Relaxed crystal structures

IrReO6 (R-3), relaxed in r2SCAN:
{"group": "R-3", "cell": {"a": 5.065, "c": 12.984}, "sites": [["Re", "3a", 0, 0, 0], ["Ir", "3b", 0, 0, 0.5], ["O", "18f", 0.405, 0.0043, 0.2514]]}

Re2O5F (Cmmm), relaxed in r2SCAN:
{"group": "Cmmm", "cell": {"a": 7.472, "b": 7.76, "c": 3.739}, "sites": [["Re", "4i", 0, 0.2347, 0], ["O", "2a", 0, 0, 0], ["O", "4e", 0.25, 0.25, 0], ["O", "4j", 0, 0.2462, 0.5], ["F", "2b", 0.5, 0, 0]]}

WReO5(OH) (Pm), relaxed in r2SCAN:
{"group": "Pm", "cell": {"a": 5.361, "b": 3.763, "c": 5.374, "beta": 92.43}, "sites": [["Re", "1a", 0.739, 0, 0.261], ["W", "1a", 0.2611, 0, 0.737], ["O", "1b", 0.7425, 0.5, 0.2597], ["O", "1b", 0.2542, 0.5, 0.7504], ["O", "1a", 0.0646, 0, 0.0673], ["O", "1a", 0.4543, 0, 0.4586], ["O", "1a", 0.9598, 0, 0.5447], ["O", "1a", 0.546, 0, 0.9642], ["H", "1a", 0.1959, 0, 0.1983]]}
